Relaxed surfaces of Sr2Mn3O8 (R-3m)

Miller indices refer to the conventional cell with roughly a = 5.9 Å, c = 16.4 Å. A slab's termination, or an adsorbate's site, needn't be the most stable one. Unless it was free, the lattice is the bulk crystal's, which may come from another functional.

A (10-11) slab (18 Mn, 48 O and 12 Sr atoms), relaxed in r2SCAN:
78
Lattice="5.8756 0 0 0 11.4538 0 0 0 31.0055" pbc="T T F"
O 2.938 8.632 8.177
O 0 10.916 8.349
O 0 8.521 8.526
Mn 1.45 9.71 8.585
Mn 4.425 9.71 8.585
O 2.938 11.079 8.79
Sr 2.938 5.886 9.541
Sr 0 1.575 9.597
O 1.284 3.896 9.97
O 4.591 3.896 9.97
O 1.65 9.625 10.324
O 4.226 9.625 10.324
Mn 2.938 10.895 10.71
Mn 0 4.841 10.819
O 1.584 0.689 11.208
O 4.292 0.689 11.208
O 1.329 6.202 11.232
O 4.547 6.202 11.232
Sr 2.938 2.756 11.326
Sr 0 8.298 11.288
O 2.938 10.467 12.601
O 0 4.584 12.651
O 2.938 4.679 12.743
O 0 10.453 12.705
Mn 1.454 0.173 13.061
Mn 4.421 0.173 13.061
Mn 1.49 5.849 13.093
Mn 4.386 5.849 13.093
O 2.938 1.335 13.39
O 0 6.988 13.397
O 0 1.374 13.602
O 2.938 7.055 13.572
Sr 0 8.95 14.737
Sr 2.938 3.219 14.783
O 1.631 5.393 14.909
O 4.244 5.393 14.909
O 1.312 11.128 14.897
O 4.563 11.128 14.897
Mn 0 0.901 15.484
Mn 2.938 6.636 15.52
O 1.306 2.145 16.094
O 4.569 2.145 16.094
O 1.626 7.864 16.106
O 4.25 7.864 16.106
Sr 0 4.318 16.221
Sr 2.938 10.041 16.267
O 0 0.482 17.431
O 2.938 6.163 17.401
O 2.938 0.55 17.607
O 0 6.202 17.613
Mn 1.448 1.689 17.91
Mn 4.428 1.689 17.91
Mn 1.483 7.364 17.942
Mn 4.392 7.364 17.942
O 0 2.858 18.261
O 2.938 8.538 18.299
O 2.938 2.954 18.352
O 0 8.525 18.402
Sr 0 4.781 19.678
Sr 2.938 10.694 19.716
O 1.609 1.335 19.772
O 4.266 1.335 19.772
O 1.354 6.849 19.795
O 4.522 6.849 19.795
Mn 2.938 2.697 20.185
Mn 0 8.096 20.294
O 1.288 9.366 20.68
O 4.588 9.366 20.68
O 1.654 3.642 21.033
O 4.222 3.642 21.033
Sr 2.938 5.962 21.406
Sr 0 1.652 21.463
O 0 7.912 22.214
Mn 1.488 9.281 22.418
Mn 4.388 9.281 22.418
O 2.938 10.47 22.477
O 2.938 8.076 22.654
O 0 10.359 22.827

A (11-23) slab (24 Mn, 64 O and 16 Sr atoms), relaxed in r2SCAN:
104
Lattice="10.1769 0 0 -3.3923 12.4179 0 0 0 26.7033" pbc="T T F"
O 5.261 2.92 7.984
O 8.098 2.28 8.555
Mn 6.835 3.688 8.587
O 6.677 8.774 8.558
O 3.486 5.067 8.825
Sr 3.155 0.21 8.948
O 2.554 2.514 9.076
O 8.392 4.664 9.095
O 1.546 11.147 9.141
Sr 1.479 6.153 9.155
O 0.774 8.569 9.319
Sr 6.727 0.429 9.355
Mn 4.164 3.492 9.365
Sr 5.086 6.877 9.46
Mn 9.275 3.194 9.634
O -1.508 10.534 9.602
Mn -2.5 9.195 9.748
O 3.886 10.443 9.731
O 5.723 4.543 9.795
Mn 2.307 9.695 9.784
O 0.693 4.061 10.106
O 4.896 1.762 10.239
O 0.043 1.566 10.298
O 3.14 7.893 10.347
O -1.644 7.781 10.413
Mn 1.708 2.55 10.721
Mn 0.074 8.529 10.965
O 2.661 0.991 11.258
O 8.603 3.251 11.305
O 6.905 9.508 11.268
O 3.308 3.393 11.375
O 0.953 7.082 11.501
O 1.599 9.526 11.497
O 7.678 0.772 11.614
O 6.022 7.037 11.759
Sr 4.952 10.808 11.795
Mn 4.229 1.829 11.908
Sr 6.732 4.653 11.889
Mn 9.355 1.674 12.02
Mn 2.621 7.934 12.132
Sr -1.648 11.408 12.089
Sr -0.044 5.054 12.255
Mn 7.597 7.905 12.25
O 0.715 2.663 12.406
O -0.99 8.997 12.459
O 5.856 2.557 12.648
O 4.172 8.757 12.746
O 5.099 0.148 12.786
O 9.97 0.096 12.807
O 3.417 6.39 12.924
O 8.311 6.397 12.914
Mn 6.772 1.03 13.248
Mn 5.099 7.22 13.455
O 3.56 1.852 13.79
O 8.454 1.859 13.781
O 6.772 8.101 13.918
O 1.901 8.153 13.898
O 4.306 11.91 13.958
O 6.015 5.692 14.056
O -0.709 11.67 14.245
O 0.979 5.586 14.298
Sr 1.738 3.194 14.448
Mn 4.274 0.344 14.453
Mn 9.249 0.315 14.572
Sr -0.05 9.259 14.615
Mn 2.516 6.575 14.684
Sr 5.139 3.596 14.814
Mn 7.642 6.42 14.795
O 5.848 1.212 14.945
Sr 3.526 9.859 14.908
O 4.193 7.477 15.09
O 0.74 1.167 15.203
O 6.879 11.14 15.207
O 8.563 4.856 15.329
O 3.268 4.998 15.399
O -0.967 7.258 15.446
O 1.574 11.16 15.438
Mn -1.773 12.138 15.739
Mn -0.014 5.699 15.982
O 3.337 0.467 16.291
O 8.731 0.356 16.357
O 1.651 6.683 16.405
O 6.975 6.487 16.465
O 1.002 4.188 16.597
O 6.147 3.707 16.909
Mn 6.171 10.973 16.919
O 4.592 10.224 16.973
Mn 0.801 11.473 16.957
Mn 2.596 5.055 17.07
O -0.189 10.133 17.104
Sr 6.784 1.372 17.242
Mn 7.707 4.758 17.339
Sr 5.143 7.82 17.347
O -2.473 12.098 17.385
Sr 0.215 2.095 17.548
O 3.479 3.586 17.61
O -0.86 5.734 17.628
O 6.933 9.52 17.562
Sr -1.461 8.039 17.754
O 8.385 3.182 17.879
Mn 5.036 4.561 18.117
O 3.774 5.97 18.148
O 1.799 11.896 18.147
O 6.61 5.329 18.72

A (0001) slab (6 Mn, 16 O and 4 Sr atoms), relaxed in r2SCAN:
26
Lattice="5.8756 0 0 -2.9378 5.0885 0 0 0 25.7304" pbc="T T F"
Sr 0 3.392 7.977
O 2.938 1.696 9.105
O 0 1.507 9.155
O -1.633 4.335 9.155
O 1.633 4.335 9.155
Mn 1.463 0.845 10.13
Mn 4.412 0.845 10.13
Mn 2.938 3.399 10.13
O 0 0 11.145
O 2.938 0.182 11.13
O 1.627 2.453 11.13
O 4.249 2.453 11.13
Sr 0 3.392 12.569
Sr 2.938 1.696 13.162
O 0 0 14.586
O -1.311 2.635 14.601
O 1.311 2.635 14.601
O 0 4.906 14.601
Mn 0 1.69 15.601
Mn -1.474 4.244 15.601
Mn 1.474 4.244 15.601
O 1.305 0.753 16.575
O 4.571 0.753 16.575
O 0 3.392 16.626
O 2.938 3.582 16.575
Sr 2.938 1.696 17.754

A (20-25) slab (18 Mn, 48 O and 12 Sr atoms), relaxed in r2SCAN:
78
Lattice="5.8756 0 0 -2.9378 13.8421 0 0 0 26.4976" pbc="T T F"
Sr 2.938 5.058 7.743
O 0 9.94 7.934
O 1.717 0.57 8.185
O 4.158 0.57 8.185
O 2.938 7.629 8.2
O 2.938 10.136 8.281
O 1.595 3.28 8.429
O 4.281 3.28 8.429
O 0 7.636 8.433
Mn -1.431 8.83 8.401
Mn 1.431 8.83 8.401
Sr 0 12.341 8.435
Mn 2.938 1.792 8.502
Sr 0 0.124 9.626
O 2.938 4.759 10.097
O -1.632 9.068 10.139
O 1.632 9.068 10.139
Mn 1.447 3.55 10.23
Mn 4.428 3.55 10.23
Mn 2.938 10.545 10.203
O 2.938 2.254 10.317
O 0 4.889 10.337
O -1.607 11.811 10.254
O 1.607 11.811 10.254
O 0 2.362 10.389
Sr 2.938 6.94 10.797
Sr 0 8.491 11.789
O 2.938 10.722 12.108
O 2.938 13.218 12.076
O 1.302 3.786 12.166
O 4.573 3.786 12.166
Mn -1.455 12.043 12.179
Mn 1.455 12.043 12.179
O 0 13.324 12.229
Mn 0 5.093 12.272
O 0 10.817 12.263
O -1.329 6.506 12.448
O 1.329 6.506 12.448
Sr 0 1.666 12.756
Sr 2.938 3.197 13.742
O -1.329 12.2 14.048
O 1.329 12.2 14.048
O 0 7.89 14.234
Mn 0 13.614 14.225
O 1.635 1.077 14.332
O 4.24 1.077 14.332
O 0 5.383 14.268
Mn 1.455 6.664 14.317
Mn 4.42 6.664 14.317
O 2.938 5.488 14.421
O 2.938 7.985 14.389
Sr 0 10.216 14.708
Sr 2.938 11.768 15.699
O 2.938 2.502 16.109
O 0 2.61 16.182
O 1.606 6.896 16.242
O 4.269 6.896 16.242
O 0 13.816 16.16
Mn 1.491 1.314 16.269
Mn 4.385 1.314 16.269
Mn 2.938 8.162 16.293
O 0 0.105 16.403
O -1.632 9.64 16.358
O 1.632 9.64 16.358
Sr 2.938 4.742 16.869
Mn 0 3.072 17.996
O 1.344 1.585 18.069
O 4.532 1.585 18.069
Sr 0 6.364 18.062
Mn -1.432 9.876 18.096
Mn 1.432 9.876 18.096
O 0 11.07 18.064
O 2.938 8.57 18.215
O 1.221 4.294 18.311
O 4.655 4.294 18.311
O 2.938 11.078 18.299
O 0 8.766 18.561
Sr 2.938 13.648 18.757

A (02-21) slab (18 Mn, 48 O and 12 Sr atoms), relaxed in r2SCAN:
78
Lattice="5.8756 0 0 -2.9378 11.0706 0 0 0 30.1349" pbc="T T F"
O 1.332 2.531 7.705
O 4.544 2.531 7.705
Sr 2.938 0.881 8.099
O 2.938 7.371 8.074
Sr 2.938 4.44 8.251
O 0 7.165 8.291
Mn 0 2.873 8.821
Mn -1.459 8.146 8.919
Mn 1.459 8.146 8.919
O 0 9.449 9.111
O 2.938 9.235 9.735
O 1.348 3.845 9.905
O 4.528 3.845 9.905
O 0 1.712 10.275
O 2.938 1.696 10.356
O -1.628 7.247 10.409
O 1.628 7.247 10.409
Sr 0 5.616 10.874
Mn 1.485 2.577 11.271
Mn 4.39 2.577 11.271
Mn 2.938 8.148 11.4
Sr 0 10.48 11.412
O 0 3.413 12.118
O 2.938 3.394 12.275
O -1.606 9.001 12.404
O 1.606 9.001 12.404
O 1.653 1.282 12.648
O 4.222 1.282 12.648
O 2.938 6.898 12.877
O 0 6.845 13.016
Sr 2.938 10.862 13.424
Mn 2.938 2.131 13.759
Mn -1.455 7.74 13.85
Mn 1.455 7.74 13.85
Sr 0 4.595 14.178
O 2.938 8.628 14.636
O 1.626 2.995 14.849
O 4.25 2.995 14.849
O 0 8.6 14.834
O 2.938 0.903 15.293
O -1.312 6.508 15.279
O 1.312 6.508 15.279
O 0 0.875 15.491
Sr 2.938 4.909 15.95
Mn 1.483 1.763 16.277
Mn 4.393 1.763 16.277
Mn 0 7.373 16.368
Sr 2.938 9.712 16.704
O 2.938 2.658 17.112
O 0 2.605 17.251
O -1.285 8.221 17.48
O 1.285 8.221 17.48
O 1.332 0.503 17.724
O 4.543 0.503 17.724
O 0 6.109 17.853
O 2.938 6.09 18.009
Mn 0 1.355 18.727
Sr 0 10.094 18.716
Mn -1.453 6.927 18.856
Mn 1.453 6.927 18.856
Sr 2.938 3.888 19.254
O 1.31 2.256 19.719
O 4.566 2.256 19.719
O 0 7.808 19.771
O 2.938 7.791 19.853
O 1.59 5.659 20.222
O 4.286 5.659 20.222
O 0 0.268 20.392
O 2.938 0.054 21.016
Mn 1.479 1.357 21.209
Mn 4.397 1.357 21.209
Mn 2.938 6.63 21.306
O 2.938 2.338 21.837
Sr 0 5.063 21.876
Sr 0 8.622 22.029
O 0 2.132 22.054
O -1.606 6.972 22.422
O 1.606 6.972 22.422

A (10-17) slab (30 Mn, 80 O and 20 Sr atoms), relaxed in r2SCAN:
130
Lattice="5.8756 0 0 0 26.145 0 0 0 26.202" pbc="T T F"
Sr 2.938 10.433 7.886
Sr 0 23.656 7.919
O 2.938 8.123 8.032
Mn 0 17.637 8.045
O 0 21.363 7.965
O 1.319 16.607 8.253
O 4.556 16.607 8.253
O 2.938 21.79 8.25
O 0 8.58 8.366
O 2.254 3.791 8.498
O 3.622 3.791 8.498
Mn 1.476 20.522 8.781
Mn 4.399 20.522 8.781
O 0 19.162 8.996
Mn 1.514 7.423 9.061
Mn 4.361 7.423 9.061
O 2.938 19.393 9.196
O 1.332 10.923 9.394
O 4.544 10.923 9.394
O 0 6.297 9.469
O 1.605 23.982 9.458
O 4.271 23.982 9.458
O 2.938 6.484 9.777
Sr 0 15.048 9.768
Sr 0 3.968 9.922
Mn 0 9.729 9.913
Mn 2.938 22.75 9.924
Sr 2.938 1.974 9.974
Sr 2.938 17.065 9.964
O 0 0.092 10.439
O 0 12.912 10.366
O 2.938 13.169 10.38
O 2.938 25.947 10.419
O 1.284 8.491 10.544
O 4.592 8.491 10.544
O 1.63 21.471 10.455
O 4.245 21.471 10.455
Mn 1.469 11.957 10.954
Mn 4.407 11.957 10.954
Mn 1.477 25.001 11.013
Mn 4.398 25.001 11.013
O 1.3 2.492 11.528
O 4.576 2.492 11.528
O 0 10.799 11.549
O 1.602 15.559 11.466
O 4.273 15.559 11.466
O 2.938 10.928 11.594
O 2.938 23.815 11.588
O 0 24.003 11.65
Sr 2.938 19.915 11.913
Sr 0 6.823 12.01
Mn 2.938 14.277 11.991
Mn 0 1.184 12.063
Sr 0 21.706 12.133
Sr 2.938 8.602 12.2
O 2.938 17.606 12.437
O 0 4.52 12.456
O 1.634 13.031 12.526
O 4.242 13.031 12.526
O 0 17.766 12.522
O 2.938 4.685 12.603
O 1.313 26.092 12.592
O 4.563 26.092 12.592
Mn 1.465 3.507 13.133
Mn 4.41 3.507 13.133
Mn 1.465 16.574 13.073
Mn 4.411 16.574 13.073
O 2.938 15.396 13.604
O 1.313 20.133 13.615
O 4.563 20.133 13.615
O 0 2.315 13.685
O 1.634 7.05 13.681
O 4.242 7.05 13.681
O 2.938 2.475 13.77
O 0 15.561 13.75
Sr 2.938 11.479 14.007
Mn 0 18.897 14.143
Sr 0 24.52 14.073
Mn 2.938 5.804 14.216
Sr 0 13.258 14.197
Sr 2.938 0.166 14.294
O 2.938 9.153 14.613
O 0 22.223 14.556
O 2.938 22.411 14.618
O 1.602 4.522 14.74
O 4.273 4.522 14.74
O 0 9.282 14.657
O 1.3 17.589 14.679
O 4.576 17.589 14.679
Mn 1.477 21.225 15.193
Mn 4.398 21.225 15.193
Mn 1.469 8.124 15.253
Mn 4.407 8.124 15.253
O 1.283 11.59 15.663
O 4.592 11.59 15.663
O 2.938 6.912 15.827
O 0 7.169 15.84
O 0 19.989 15.768
O 2.938 20.279 15.788
O 1.631 24.755 15.751
O 4.245 24.755 15.751
Sr 2.938 3.016 16.243
Sr 2.938 18.107 16.232
Mn 0 10.352 16.293
Sr 0 16.113 16.284
Mn 2.938 23.476 16.282
Sr 0 5.033 16.439
O 2.938 13.596 16.429
O 0 13.784 16.737
O 1.605 22.244 16.749
O 4.271 22.244 16.749
O 1.332 9.157 16.812
O 4.544 9.157 16.812
O 2.938 0.689 17.01
Mn 1.514 12.658 17.146
Mn 4.361 12.658 17.146
O 0 0.919 17.209
Mn 1.476 25.704 17.425
Mn 4.399 25.704 17.425
O 2.254 16.29 17.709
O 3.622 16.29 17.709
O 0 11.501 17.841
O 1.319 3.474 17.954
O 4.556 3.474 17.954
O 2.938 24.436 17.956
Mn 0 2.443 18.161
O 2.938 11.958 18.175
O 0 24.863 18.242
Sr 2.938 9.648 18.32
Sr 0 22.571 18.287
